Relaxed structures: P4132 Mo3Al2C(100) on P2/c LuTaO4(11-1)

2 cells of Mo3Al2C(100) on 2 of LuTaO4(11-1), with [010] along [101]; the film is strained by +0.1% and −4.2% in the plane and +2.5% along its normal. The learned potential PET-MAD placed the film on the substrate, for up to three pairs of terminations. DFT then relaxed up to 6 Å on each side of the interface, with the rest of the substrate held and the rest of the film rigid, and the same atoms of each slab alone.

The interface (28 Al, 14 C, 24 Lu, 42 Mo, 96 O and 24 Ta atoms), relaxed in r2SCAN+rVV10:
228
Lattice="6.8425 0 0 -0.2497 13.1471 0 0 0 44.8" pbc="T T F"
O 0.913 4.821 7
O 4.21 11.394 7
O 6.68 1.027 7.284
O 3.134 7.601 7.284
O 4.662 5.218 7.376
O 1.116 11.791 7.376
O 2.684 1.464 7.695
O 5.98 8.037 7.695
Lu 4.726 0.646 8.146
O 4.979 2.845 8.149
Ta 6.413 4.192 8.115
Lu 1.18 7.22 8.146
O 1.433 9.418 8.149
Ta 2.867 10.766 8.115
Ta 1.233 0.35 8.223
Lu 2.923 3.731 8.205
Ta 4.529 6.923 8.223
Lu 6.219 10.305 8.205
O 0.884 3.224 9.066
O 4.181 9.798 9.066
O 2.776 5.775 9.183
O 6.367 5.774 9.168
O 2.821 12.347 9.168
O 6.072 12.349 9.183
O 1.151 0.758 10.198
O 4.448 7.332 10.198
O 4.707 0.945 10.341
O 1.161 7.519 10.341
O 3.204 3.273 10.387
O 6.5 9.847 10.387
O 5.945 3.728 11.008
O 2.399 10.301 11.008
Ta 2.778 6.276 11.086
Ta 6.074 12.85 11.086
Lu 1.15 2.808 11.203
Lu 4.446 9.382 11.203
Ta 4.574 2.559 11.448
Lu 6.19 5.98 11.351
Ta 1.028 9.133 11.448
Lu 2.644 12.553 11.351
O 1.402 5.093 11.523
O 4.699 11.667 11.523
O 4.158 5.496 12.089
O 0.612 12.069 12.089
O 6.218 1.354 12.222
O 2.672 7.927 12.222
O 2.897 1.419 12.315
O 6.194 7.993 12.315
O 4.445 3.03 13.357
O 1.124 3.095 13.45
O 0.899 9.604 13.357
O 4.421 9.669 13.45
O 6.454 5.5 13.562
O 2.908 12.073 13.562
Ta 2.785 1.896 14.226
O 2.412 5.914 14.15
Ta 6.081 8.47 14.226
O 5.708 12.488 14.15
Lu 4.433 5.044 14.323
Lu 0.887 11.618 14.323
Lu 6.206 1.587 14.444
Lu 2.66 8.16 14.444
Ta 1.011 4.735 14.541
Ta 4.308 11.308 14.541
O 1.384 0.717 14.617
O 4.681 7.29 14.617
O 4.185 1.131 15.205
O 0.638 7.705 15.205
O 2.672 3.535 15.317
O 5.968 10.109 15.317
O 6.194 3.601 15.41
O 2.648 10.174 15.41
O 0.898 5.212 16.452
O 4.421 5.277 16.545
O 4.195 11.785 16.452
O 0.875 11.851 16.545
O 6.454 1.108 16.657
O 2.908 7.681 16.657
O 2.412 1.522 17.246
O 5.708 8.096 17.246
Ta 6.081 4.078 17.321
Ta 2.535 10.651 17.321
Lu 4.433 0.652 17.419
Lu 0.886 7.226 17.419
Lu 2.66 3.768 17.539
Lu 5.956 10.342 17.539
Ta 1.011 0.343 17.637
Ta 4.308 6.916 17.637
O 4.681 2.898 17.712
O 1.135 9.472 17.712
O 0.638 3.313 18.3
O 3.935 9.886 18.3
O 5.968 5.717 18.413
O 2.422 12.29 18.413
O 2.648 5.782 18.506
O 5.944 12.356 18.506
O 0.9 0.812 19.537
O 4.192 7.399 19.537
O 0.845 7.448 19.639
O 4.425 0.876 19.652
O 2.921 3.31 19.739
O 6.192 9.927 19.738
O 5.71 3.712 20.344
O 2.169 10.312 20.333
Ta 2.55 6.241 20.41
Ta 5.849 12.831 20.43
Lu 0.903 2.836 20.504
Lu 4.183 9.421 20.53
Lu 2.443 12.543 20.628
Ta 4.314 2.538 20.714
Lu 5.967 5.948 20.654
Ta 0.755 9.129 20.664
O 1.145 5.078 20.796
O 4.439 11.674 20.859
O 3.932 5.503 21.421
O 5.994 1.343 21.49
O 2.586 1.398 21.519
O 2.43 7.914 21.456
O 5.876 7.993 21.542
O 0.43 12.15 21.459
O 0.579 9.657 22.506
O 4.176 2.922 22.634
O 0.992 3.03 22.705
O 4.115 9.653 22.788
O 6.269 5.455 22.859
O 2.683 12.468 23.123
Ta 2.484 1.748 23.438
Ta 5.791 8.513 23.422
O 5.436 12.563 23.494
O 2.209 5.859 23.59
Lu 2.486 8.148 23.583
Lu 0.643 11.615 23.633
Lu 5.8 1.58 23.693
Lu 4.265 5.015 23.736
Ta 0.786 4.646 23.893
O 4.46 7.286 23.951
Ta 4.066 11.355 24.028
O 1.003 0.806 24.253
O 0.449 7.708 24.258
O 6.04 3.521 24.547
O 2.244 10.194 24.495
O 5.859 10.192 24.475
O 2.378 3.417 24.588
O 3.842 1.502 24.807
C 4.09 11.59 26.045
Al 3.134 2.788 26.147
C 4.285 4.897 26.152
Al 2.235 9.701 26.214
Mo 0.718 0.983 26.344
Mo 0.515 7.646 26.29
Mo 5.926 3.654 26.564
Mo 5.663 10.225 26.618
Al 0.974 5.292 27.226
Mo 5.24 6.406 27.198
Mo 5.143 13.072 27.172
Al 0.787 11.849 27.354
C 6.275 1.856 27.631
C 6.08 8.383 27.622
Al 2.578 7.253 27.937
Mo 3.531 4.572 28.024
Mo 3.432 11.095 28.005
Al 2.693 0.535 28.081
Mo 1.25 2.888 28.259
Mo 0.879 9.491 28.454
Mo 4.68 2.287 28.87
Mo 4.646 8.891 28.982
Al 6.028 4.711 29.108
Al 5.873 11.317 29.15
Mo 0.125 0.687 29.445
Mo 0.005 7.203 29.422
C 2.746 9.887 29.509
C 2.863 3.354 29.567
Al 4.165 6.368 29.878
Al 4.066 12.931 29.9
Mo 1.687 5.076 30.103
Mo 1.584 11.63 30.121
Mo 2.431 1.712 30.711
Mo 2.292 8.293 30.695
Al 6.743 3.014 30.841
Al 6.584 9.605 30.891
Mo 4.115 3.928 31.201
Mo 3.958 10.495 31.236
C 1.167 0.151 31.277
C 1.034 6.736 31.281
Al 5.029 1.367 31.718
Al 4.904 7.94 31.718
Mo 6.249 5.547 31.812
Mo 6.124 12.12 31.812
Mo 2.842 6.175 32.47
Mo 2.718 12.749 32.47
Al 1.575 3.777 32.589
Al 1.451 10.351 32.589
C 4.55 5.03 33.025
C 4.425 11.603 33.025
Mo 0.726 1.234 33.072
Mo 0.601 7.808 33.072
Al 3.332 2.126 33.412
Al 3.207 8.699 33.412
Mo 5.785 3.389 33.566
Mo 5.661 9.962 33.566
Mo 5.188 0.146 34.193
Mo 5.063 6.719 34.193
Al 0.722 5.387 34.358
Al 0.598 11.96 34.358
C 6.368 1.838 34.815
Mo 3.409 4.529 34.772
C 6.243 8.412 34.815
Mo 3.284 11.103 34.772
Al 2.622 0.438 35.176
Mo 1.345 2.885 35.234
Al 2.498 7.011 35.176
Mo 1.22 9.459 35.234
Mo 4.537 2.331 35.944
Mo 4.412 8.905 35.944
Al 5.883 4.661 36.206
Al 5.758 11.235 36.206
Mo 0.121 0.586 36.303
Mo -0.004 7.159 36.303
C 2.963 3.496 36.655
C 2.838 10.069 36.655
Mo 1.72 5.04 36.957
Mo 1.595 11.614 36.957
Al 4.179 6.503 37.08
Al 4.054 13.076 37.08
Mo 2.208 1.713 37.448
Mo 2.083 8.287 37.448
Al 6.685 2.807 37.792
Al 6.56 9.381 37.792

The strained slab of P4132 Mo3Al2C(100) alone (28 Al, 14 C and 42 Mo atoms), relaxed in r2SCAN+rVV10:
84
Lattice="6.8425 0 0 -0.2497 13.1471 0 0 0 25.6" pbc="T T F"
Al 3.045 2.975 6.89
Al 2.93 9.537 6.897
C 4.329 4.766 6.987
C 4.205 11.338 6.988
Mo 0.97 1.312 7.178
Mo 0.844 7.883 7.178
Mo 5.807 3.597 7.53
Mo 5.683 10.169 7.53
Mo 5.253 6.444 7.969
Mo 5.129 13.016 7.97
Al 0.911 5.373 8.061
Al 0.786 11.947 8.06
C 6.285 1.729 8.41
C 6.162 8.303 8.414
Mo 3.459 4.662 8.835
Mo 3.334 11.236 8.834
Al 2.764 0.64 8.893
Al 2.639 7.213 8.893
Mo 1.184 2.917 9.118
Mo 1.062 9.492 9.117
Mo 4.837 2.349 9.748
Mo 4.71 8.922 9.747
Al 6.035 4.752 9.92
Al 5.91 11.325 9.92
Mo 0.172 0.667 10.205
Mo 0.048 7.24 10.207
C 2.928 3.345 10.312
C 2.803 9.921 10.314
Al 4.236 6.396 10.704
Al 4.111 12.97 10.704
Mo 1.708 5.071 10.948
Mo 1.583 11.645 10.948
Mo 2.45 1.784 11.529
Mo 2.325 8.357 11.529
Al 6.772 3.054 11.664
Al 6.647 9.628 11.664
Mo 4.149 3.962 11.993
Mo 4.025 10.536 11.993
C 1.201 0.197 12.078
C 1.077 6.77 12.078
Al 5.065 1.401 12.524
Al 4.94 7.975 12.524
Mo 6.284 5.581 12.619
Mo 6.16 12.154 12.619
Mo 2.878 6.21 13.277
Mo 2.753 12.783 13.277
Al 1.611 3.812 13.396
Al 1.486 10.385 13.396
C 4.585 5.064 13.831
C 4.46 11.638 13.831
Mo 0.761 1.269 13.879
Mo 0.636 7.842 13.879
Al 3.368 2.16 14.219
Al 3.243 8.734 14.219
Mo 5.821 3.423 14.372
Mo 5.696 9.997 14.372
Mo 5.223 0.18 14.999
Mo 5.098 6.754 14.999
Al 0.758 5.421 15.165
Al 0.633 11.995 15.165
C 6.404 1.873 15.622
Mo 3.445 4.564 15.579
C 6.279 8.446 15.622
Mo 3.32 11.137 15.579
Al 2.658 0.472 15.983
Mo 1.381 2.92 16.04
Al 2.533 7.046 15.983
Mo 1.256 9.493 16.04
Mo 4.573 2.365 16.751
Mo 4.448 8.939 16.751
Al 5.919 4.696 17.013
Al 5.794 11.269 17.013
Mo 0.157 0.62 17.109
Mo 0.032 7.193 17.109
C 2.999 3.53 17.461
C 2.874 10.104 17.461
Mo 1.755 5.074 17.764
Mo 1.631 11.648 17.764
Al 4.215 6.537 17.887
Al 4.09 13.111 17.887
Mo 2.244 1.748 18.255
Mo 2.119 8.321 18.255
Al 6.721 2.841 18.598
Al 6.596 9.415 18.598

The interface (28 Al, 14 C, 24 Lu, 42 Mo, 96 O and 24 Ta atoms), relaxed in r2SCAN+rVV10:
228
Lattice="6.8425 0 0 -0.2497 13.1471 0 0 0 44.8" pbc="T T F"
O 0.913 4.821 7.053
O 4.21 11.394 7.053
O 6.68 1.027 7.338
O 3.134 7.601 7.338
O 4.662 5.218 7.43
O 1.116 11.791 7.43
O 2.684 1.464 7.749
O 5.98 8.037 7.749
Lu 4.726 0.646 8.199
O 4.979 2.845 8.203
Ta 6.413 4.192 8.169
Lu 1.18 7.22 8.199
O 1.433 9.418 8.203
Ta 2.867 10.766 8.169
Ta 1.233 0.35 8.276
Lu 2.923 3.731 8.258
Ta 4.529 6.923 8.276
Lu 6.219 10.305 8.258
O 0.884 3.224 9.12
O 4.181 9.798 9.12
O 2.776 5.775 9.236
O 6.367 5.774 9.222
O 2.821 12.347 9.222
O 6.072 12.349 9.236
O 1.151 0.758 10.252
O 4.448 7.332 10.252
O 4.707 0.945 10.395
O 3.204 3.273 10.441
O 1.161 7.519 10.395
O 6.5 9.847 10.441
O 5.945 3.728 11.061
Ta 2.778 6.276 11.14
O 2.399 10.301 11.061
Ta 6.074 12.85 11.14
Lu 1.15 2.808 11.257
Lu 4.446 9.382 11.257
Lu 6.19 5.98 11.405
Lu 2.644 12.553 11.405
Ta 4.574 2.559 11.501
Ta 1.028 9.133 11.501
O 1.402 5.093 11.577
O 4.699 11.667 11.577
O 4.158 5.496 12.143
O 0.612 12.069 12.143
O 6.218 1.354 12.275
O 2.672 7.927 12.275
O 2.897 1.419 12.368
O 6.194 7.993 12.368
O 4.445 3.03 13.41
O 0.899 9.604 13.41
O 1.124 3.095 13.503
O 4.421 9.669 13.503
O 6.454 5.5 13.616
O 2.908 12.073 13.616
O 2.412 5.914 14.204
O 5.708 12.488 14.204
Ta 2.785 1.896 14.279
Ta 6.081 8.47 14.279
Lu 4.433 5.044 14.377
Lu 0.887 11.618 14.377
Lu 6.206 1.587 14.497
Lu 2.66 8.16 14.497
Ta 1.011 4.735 14.595
Ta 4.308 11.308 14.595
O 1.384 0.717 14.67
O 4.681 7.29 14.67
O 4.185 1.131 15.259
O 0.638 7.705 15.259
O 2.672 3.535 15.371
O 5.968 10.109 15.371
O 6.194 3.601 15.464
O 2.648 10.174 15.464
O 0.898 5.212 16.506
O 4.195 11.785 16.506
O 4.421 5.277 16.599
O 0.875 11.851 16.599
O 6.454 1.108 16.711
O 2.908 7.681 16.711
O 2.412 1.522 17.299
O 5.708 8.096 17.299
Ta 6.081 4.078 17.375
Ta 2.535 10.651 17.375
Lu 4.433 0.652 17.472
Lu 0.886 7.226 17.472
Lu 2.66 3.768 17.593
Lu 5.956 10.342 17.593
Ta 1.011 0.343 17.69
Ta 4.308 6.916 17.69
O 4.681 2.898 17.766
O 1.135 9.472 17.766
O 0.638 3.313 18.354
O 3.935 9.886 18.354
O 5.968 5.717 18.466
O 2.422 12.29 18.466
O 2.648 5.782 18.559
O 5.944 12.356 18.559
O 0.903 0.815 19.587
O 4.209 7.388 19.6
O 4.404 0.87 19.696
O 0.847 7.445 19.71
O 2.912 3.322 19.776
O 6.196 9.903 19.799
O 5.716 3.725 20.354
O 2.153 10.316 20.426
Ta 2.538 6.251 20.469
Ta 5.835 12.828 20.464
Lu 0.897 2.833 20.55
Lu 4.183 9.417 20.606
Ta 4.327 2.554 20.725
Lu 5.955 5.981 20.7
Ta 0.747 9.112 20.745
Lu 2.444 12.562 20.705
O 1.146 5.068 20.861
O 4.436 11.666 20.888
O 5.99 1.336 21.508
O 3.918 5.487 21.462
O 2.474 7.945 21.509
O 0.412 12.117 21.474
O 2.558 1.469 21.571
O 5.901 8.008 21.663
O 4.254 2.933 22.628
O 0.626 9.573 22.633
O 0.806 2.918 22.809
O 6.195 5.484 22.829
O 4.19 9.722 22.849
O 2.715 12.53 23.059
Ta 2.556 1.777 23.486
O 2.095 5.982 23.477
Lu 2.455 8.248 23.649
Ta 5.851 8.524 23.595
Lu 0.644 11.605 23.6
O 5.429 12.634 23.589
Lu 5.941 1.688 23.689
Lu 4.195 5.075 23.682
Ta 0.736 4.668 23.838
O 4.44 7.331 23.973
Ta 4.064 11.374 24.042
O 1.121 0.784 24.39
O 2.503 3.589 24.354
O 2.254 10.332 24.37
O 0.44 7.696 24.564
O 5.841 10.26 24.577
O 3.993 1.447 24.712
O 5.907 3.73 24.703
Al 1.055 6.551 26.033
Al 1.133 13.123 26.119
Mo 2.262 4.037 26.376
Mo 2.204 10.591 26.369
Al 3.962 1.861 26.542
Mo 5.78 4.42 26.679
Mo 5.602 10.94 26.681
Al 4.057 8.562 26.888
C 0.515 3.273 27.228
C 0.419 9.864 27.193
Mo 3.47 5.956 27.523
Mo 3.371 12.536 27.53
Al 6.142 0.408 27.636
Al 6.019 6.956 27.719
Mo 1.736 1.778 28.018
Mo 1.612 8.362 27.994
Al 3.7 3.583 28.592
Mo 1.06 4.845 28.653
Al 3.512 10.235 28.743
Mo 0.943 11.405 28.66
Mo 6.244 2.84 29.01
C 2.213 6.584 29.044
Mo 6.111 9.403 28.983
C 2.345 0.005 29.064
Al 5.309 5.336 29.54
Al 5.233 11.935 29.517
Mo 4.106 1.168 29.641
Mo 3.915 7.771 29.667
Mo 0.693 0.544 30.325
Mo 0.587 7.114 30.339
Al 1.971 2.958 30.444
Al 1.801 9.523 30.476
C 5.832 1.726 30.811
Mo 2.837 5.46 30.796
C 5.707 8.289 30.787
Mo 2.697 12.053 30.832
Al 0.173 4.579 31.271
Al 0.036 11.158 31.276
Mo 4.561 3.313 31.411
Mo 4.442 9.884 31.411
Mo 5.256 0.066 32.072
Mo 5.131 6.639 32.072
Al 2.757 1.323 32.208
Al 2.632 7.897 32.208
Mo 0.118 2.184 32.603
C 3.953 5.014 32.634
Mo -0.007 8.758 32.603
C 3.828 11.588 32.634
Al 0.929 6.241 33.038
Al 0.804 12.815 33.038
Mo 2.302 3.839 33.143
Mo 2.177 10.412 33.143
Mo 5.667 4.478 33.79
Mo 5.542 11.051 33.79
Al 4.425 2.041 33.947
Al 4.3 8.614 33.947
C 0.622 3.347 34.29
C 0.497 9.921 34.29
Mo 3.455 6.09 34.423
Mo 3.33 12.664 34.423
Al 6.173 0.358 34.764
Al 6.048 6.932 34.764
Mo 1.813 1.636 34.919
Mo 1.688 8.209 34.919
Mo 1.101 4.996 35.513
Mo 0.977 11.569 35.513
Al 3.608 3.655 35.732
Al 3.483 10.229 35.732
Mo 6.248 2.795 35.886
Mo 6.123 9.368 35.886
C 2.373 0.13 36.198
C 2.248 6.703 36.198
Al 5.475 5.247 36.645
Al 5.35 11.82 36.645
Mo 4.276 1.118 36.718
Mo 4.151 7.691 36.718
Mo 0.524 0.696 37.234
Mo 0.399 7.27 37.234
Al 1.67 3.125 37.469
Mo 2.969 5.46 37.492
Al 1.545 9.698 37.469
Mo 2.844 12.034 37.492
C 5.85 1.783 37.716
C 5.726 8.356 37.716

The strained slab of P4132 Mo3Al2C(100) alone (28 Al, 14 C and 42 Mo atoms), relaxed in r2SCAN+rVV10:
84
Lattice="6.8425 0 0 -0.2497 13.1471 0 0 0 25.6" pbc="T T F"
Al 1.393 6.478 6.923
Al 1.269 13.052 6.923
Mo 2.265 4.074 7.316
Mo 2.14 10.648 7.316
Al 4.131 1.991 7.636
Al 4.006 8.565 7.636
Mo 5.643 4.349 7.85
Mo 5.518 10.922 7.85
C 0.496 3.234 8.014
C 0.371 9.808 8.014
Al 6.217 0.413 8.447
Al 6.092 6.986 8.447
Mo 3.55 5.995 8.492
Mo 3.425 12.568 8.492
Mo 1.717 1.776 8.903
Mo 1.593 8.35 8.903
Mo 1.166 4.785 9.458
Mo 1.042 11.358 9.458
Al 3.657 3.619 9.629
Al 3.532 10.193 9.629
C 2.334 0.001 9.945
Mo 6.224 2.79 9.871
C 2.209 6.574 9.945
Mo 6.1 9.364 9.871
Al 5.383 5.369 10.412
Al 5.258 11.943 10.412
Mo 4.072 1.185 10.582
Mo 3.948 7.758 10.582
Mo 0.742 0.523 11.235
Mo 0.617 7.097 11.235
Al 1.948 2.939 11.368
Al 1.823 9.513 11.368
C 5.847 1.693 11.7
Mo 2.846 5.464 11.719
C 5.722 8.267 11.7
Mo 2.721 12.038 11.719
Al 0.186 4.576 12.16
Al 0.061 11.149 12.16
Mo 4.589 3.312 12.312
Mo 4.464 9.886 12.312
Mo 5.274 0.057 12.973
Mo 5.149 6.63 12.973
Al 2.775 1.314 13.109
Al 2.65 7.888 13.109
Mo 0.136 2.176 13.504
C 3.971 5.005 13.535
Mo 0.011 8.749 13.504
C 3.847 11.579 13.535
Al 0.948 6.232 13.938
Al 0.823 12.806 13.938
Mo 2.32 3.83 14.044
Mo 2.195 10.403 14.044
Mo 5.685 4.469 14.691
Mo 5.561 11.042 14.691
Al 4.443 2.032 14.847
Al 4.319 8.606 14.847
C 0.641 3.338 15.191
C 0.516 9.912 15.191
Mo 3.473 6.081 15.324
Mo 3.349 12.655 15.324
Al 6.192 0.349 15.665
Al 6.067 6.923 15.665
Mo 1.832 1.627 15.82
Mo 1.707 8.2 15.82
Mo 1.12 4.987 16.414
Mo 0.995 11.561 16.414
Al 3.626 3.646 16.633
Al 3.501 10.22 16.633
Mo 6.266 2.786 16.787
Mo 6.141 9.359 16.787
C 2.391 0.121 17.099
C 2.267 6.694 17.099
Al 5.494 5.238 17.546
Al 5.369 11.811 17.546
Mo 4.294 1.109 17.619
Mo 4.169 7.682 17.619
Mo 0.542 0.687 18.135
Mo 0.417 7.261 18.135
Al 1.689 3.116 18.37
Mo 2.987 5.451 18.393
Al 1.564 9.69 18.37
Mo 2.863 12.025 18.393
C 5.869 1.774 18.617
C 5.744 8.348 18.617

The interface (28 Al, 14 C, 24 Lu, 42 Mo, 96 O and 24 Ta atoms), relaxed in r2SCAN+rVV10:
228
Lattice="6.8425 0 0 -0.2497 13.1471 0 0 0 44.8" pbc="T T F"
O 0.913 4.821 7.23
O 4.21 11.394 7.23
O 6.68 1.027 7.514
O 3.134 7.601 7.514
O 4.662 5.218 7.606
O 1.116 11.791 7.606
O 2.684 1.464 7.926
O 5.98 8.037 7.926
Ta 6.413 4.192 8.345
Ta 2.867 10.766 8.345
Lu 4.726 0.646 8.376
O 4.979 2.845 8.38
Lu 2.923 3.731 8.435
Lu 1.18 7.22 8.376
O 1.433 9.418 8.38
Lu 6.219 10.305 8.435
Ta 1.233 0.35 8.453
Ta 4.529 6.923 8.453
O 0.884 3.224 9.296
O 4.181 9.798 9.296
O 2.776 5.775 9.413
O 6.367 5.774 9.398
O 2.821 12.347 9.398
O 6.072 12.349 9.413
O 1.151 0.758 10.428
O 4.448 7.332 10.428
O 4.707 0.945 10.571
O 3.204 3.273 10.618
O 1.161 7.519 10.571
O 6.5 9.847 10.618
O 5.945 3.728 11.238
O 2.399 10.301 11.238
Ta 2.778 6.276 11.317
Ta 6.074 12.85 11.317
Lu 1.15 2.808 11.434
Lu 4.446 9.382 11.434
Lu 6.19 5.98 11.582
Lu 2.644 12.553 11.582
Ta 4.574 2.559 11.678
Ta 1.028 9.133 11.678
O 1.402 5.093 11.754
O 4.699 11.667 11.754
O 4.158 5.496 12.319
O 0.612 12.069 12.319
O 2.897 1.419 12.545
O 6.218 1.354 12.452
O 2.672 7.927 12.452
O 6.194 7.993 12.545
O 4.445 3.03 13.587
O 0.899 9.604 13.587
O 1.124 3.095 13.68
O 4.421 9.669 13.68
O 6.454 5.5 13.792
O 2.908 12.073 13.792
O 2.412 5.914 14.381
O 5.708 12.488 14.381
Ta 2.785 1.896 14.456
Ta 6.081 8.47 14.456
Lu 4.433 5.044 14.554
Lu 0.887 11.618 14.554
Lu 6.206 1.587 14.674
Lu 2.66 8.16 14.674
O 1.384 0.717 14.847
Ta 1.011 4.735 14.772
O 4.681 7.29 14.847
Ta 4.308 11.308 14.772
O 4.185 1.131 15.435
O 0.638 7.705 15.435
O 2.672 3.535 15.548
O 5.968 10.109 15.548
O 6.194 3.601 15.64
O 2.648 10.174 15.64
O 0.898 5.212 16.683
O 4.195 11.785 16.683
O 4.421 5.277 16.776
O 0.875 11.851 16.776
O 6.454 1.108 16.888
O 2.908 7.681 16.888
O 2.412 1.522 17.476
O 5.708 8.096 17.476
Lu 4.433 0.652 17.649
Ta 6.081 4.078 17.551
Lu 0.886 7.226 17.649
Ta 2.535 10.651 17.551
Lu 2.66 3.768 17.769
Lu 5.956 10.342 17.769
Ta 1.011 0.343 17.867
O 4.681 2.898 17.942
Ta 4.308 6.916 17.867
O 1.135 9.472 17.942
O 0.638 3.313 18.531
O 3.935 9.886 18.531
O 5.968 5.717 18.643
O 2.422 12.29 18.643
O 2.648 5.782 18.736
O 5.944 12.356 18.736
O 0.901 0.826 19.772
O 4.211 7.378 19.77
O 4.388 0.883 19.894
O 0.855 7.434 19.876
O 6.211 9.904 19.947
O 2.89 3.305 19.986
O 2.173 10.31 20.527
O 5.679 3.728 20.61
Ta 2.551 6.247 20.648
Ta 5.832 12.845 20.641
Lu 4.189 9.432 20.741
Lu 0.872 2.825 20.771
Lu 5.952 5.973 20.878
Ta 0.785 9.122 20.871
Lu 2.451 12.559 20.889
Ta 4.271 2.536 20.967
O 4.45 11.655 21.002
O 1.15 5.076 21.078
O 0.406 12.08 21.608
O 5.993 1.373 21.7
O 3.919 5.524 21.693
O 2.479 7.928 21.665
O 5.853 8.071 21.743
O 2.593 1.397 21.878
O 0.732 9.534 22.771
O 4.134 2.981 22.87
O 0.86 3.005 23.029
O 6.254 5.737 23.043
O 4.145 9.707 23.022
O 2.719 12.098 23.128
Ta 5.779 8.536 23.614
O 5.385 12.604 23.608
Lu 0.708 11.594 23.714
Ta 2.559 1.945 23.833
Lu 2.432 8.28 23.834
Lu 5.903 1.711 23.862
O 2.144 6.042 23.859
Ta 0.743 4.747 23.99
Lu 4.243 5.179 23.955
O 4.415 7.404 24.193
O 1.063 0.643 24.278
Ta 4.107 11.408 24.26
O 5.775 3.783 24.581
O 5.9 10.295 24.553
O 2.558 3.625 24.824
O 0.345 7.879 24.754
O 3.93 1.193 24.865
O 2.333 10.182 24.937
Al 0.974 0.485 26.155
Al 0.763 6.942 26.252
Mo 6.433 4.513 26.399
C 4.372 12.029 26.365
Mo 6.275 11.038 26.502
C 4.701 5.688 26.628
Mo 1.726 3.095 26.751
Mo 1.687 9.607 26.77
Mo 3.602 0.522 27.039
Al 5.928 2.042 27.155
Mo 3.389 7.051 27.29
Al 5.695 8.599 27.293
Mo 3.992 4.173 27.92
Mo 3.856 10.707 27.926
Al 1.46 11.954 27.936
Al 1.549 5.344 28.074
C 2.991 2.378 28.287
Mo 5.645 12.78 28.269
C 2.851 8.934 28.372
Mo 5.795 6.189 28.482
Mo 1.311 1.259 28.916
Al 6.714 3.629 28.95
Mo 1.142 7.825 28.983
Al 6.636 10.254 28.966
Mo 4.532 1.846 29.616
Mo 4.429 8.436 29.701
Al 3.101 12.609 29.723
Al 3.238 6.03 29.792
C 6.341 0.722 30.089
Mo 2.378 3.496 30.175
C 6.257 7.328 30.182
Mo 2.267 10.072 30.212
Al 4.983 4.375 30.593
Al 4.862 10.984 30.588
Mo 0.627 5.657 30.749
Mo 0.494 12.263 30.719
Mo 0.052 2.313 31.382
Mo -0.088 8.946 31.412
Al 2.551 1.094 31.503
Al 2.425 7.678 31.54
Mo 5.2 0.225 31.929
Mo 5.075 6.799 31.929
C 1.228 3.999 31.964
C 1.103 10.572 31.964
Al 4.263 2.747 32.377
Al 4.138 9.321 32.377
Mo 2.9 5.155 32.466
Mo 2.775 11.729 32.466
Mo 6.343 4.528 33.125
Mo 6.218 11.101 33.125
Al 0.875 0.369 33.258
Al 0.75 6.942 33.258
Mo 1.753 2.895 33.724
C 4.559 5.642 33.659
Mo 1.628 9.469 33.724
C 4.434 12.216 33.659
Al 5.98 2.018 34.081
Al 5.856 8.592 34.081
Mo 3.51 0.787 34.215
Mo 3.385 7.36 34.215
Mo 4.096 3.945 34.82
Mo 3.971 10.519 34.82
Al 1.595 5.34 34.997
Al 1.47 11.914 34.997
Mo 5.723 6.133 35.318
Mo 5.598 12.706 35.318
C 2.969 2.201 35.596
C 2.844 8.775 35.596
Al 6.702 3.657 35.864
Al 6.577 10.23 35.864
Mo 1.089 1.273 35.966
Mo 0.964 7.846 35.966
Mo 4.928 1.835 36.579
Mo 4.803 8.409 36.579
Mo 2.365 3.621 36.827
Mo 2.24 10.194 36.827
Al 3.115 6.292 36.92
Al 2.991 12.866 36.92
C 6.333 0.576 37.217
C 6.208 7.149 37.217
Al 4.896 4.396 37.539
Mo 0.519 5.614 37.511
Al 4.771 10.97 37.539
Mo 0.394 12.188 37.511

The strained slab of P4132 Mo3Al2C(100) alone (28 Al, 14 C and 42 Mo atoms), relaxed in r2SCAN+rVV10:
84
Lattice="6.8425 0 0 -0.2497 13.1471 0 0 0 25.6" pbc="T T F"
Al 0.993 0.491 7.048
Al 0.868 7.065 7.048
Mo 6.387 4.676 7.231
Mo 6.263 11.249 7.231
C 4.775 5.758 7.546
C 4.651 12.332 7.546
Al 5.764 2.085 7.817
Al 5.639 8.658 7.817
Mo 1.549 2.943 7.942
Mo 1.424 9.517 7.942
Mo 3.554 0.519 8.225
Mo 3.429 7.092 8.224
Mo 3.988 4.124 8.719
Mo 3.863 10.697 8.719
Al 1.549 5.349 8.869
Al 1.424 11.923 8.869
C 3.023 2.348 9.234
C 2.898 8.921 9.234
Mo 5.799 6.196 9.377
Mo 5.674 12.769 9.377
Al 6.629 3.643 9.748
Al 6.504 10.217 9.748
Mo 1.226 1.266 9.859
Mo 1.101 7.839 9.859
Mo 4.557 1.887 10.565
Mo 4.432 8.46 10.565
Al 3.21 6.026 10.657
Al 3.085 12.599 10.657
Mo 2.346 3.508 11.044
Mo 2.221 10.081 11.044
C 6.36 0.781 11.068
C 6.235 7.355 11.068
Al 4.976 4.405 11.471
Al 4.851 10.978 11.471
Mo 0.621 5.665 11.632
Mo 0.496 12.238 11.632
Mo 0.048 2.383 12.28
Mo -0.077 8.956 12.28
Al 2.546 1.122 12.417
Al 2.422 7.696 12.417
Mo 5.196 0.241 12.819
Mo 5.071 6.815 12.819
C 1.224 4.015 12.854
C 1.099 10.588 12.854
Al 4.259 2.763 13.267
Al 4.134 9.337 13.267
Mo 2.896 5.171 13.356
Mo 2.771 11.745 13.356
Mo 6.339 4.543 14.015
Mo 6.214 11.117 14.015
Al 0.871 0.385 14.148
Al 0.746 6.958 14.148
C 4.555 5.658 14.549
C 4.43 12.231 14.549
Mo 1.749 2.911 14.614
Mo 1.624 9.485 14.614
Al 5.976 2.034 14.971
Al 5.852 8.607 14.971
Mo 3.506 0.803 15.105
Mo 3.381 7.376 15.105
Mo 4.092 3.961 15.71
Mo 3.967 10.535 15.71
Al 1.59 5.356 15.887
Al 1.466 11.93 15.887
Mo 5.719 6.149 16.208
Mo 5.594 12.722 16.208
C 2.964 2.217 16.485
C 2.84 8.791 16.485
Al 6.698 3.672 16.754
Al 6.573 10.246 16.754
Mo 1.085 1.289 16.856
Mo 0.96 7.862 16.856
Mo 4.923 1.851 17.469
Mo 4.799 8.425 17.469
Mo 2.361 3.637 17.716
Mo 2.236 10.21 17.716
Al 3.111 6.308 17.81
Al 2.986 12.882 17.81
C 6.329 0.591 18.107
C 6.204 7.165 18.107
Al 4.892 4.412 18.429
Mo 0.515 5.63 18.401
Al 4.767 10.986 18.429
Mo 0.39 12.204 18.401
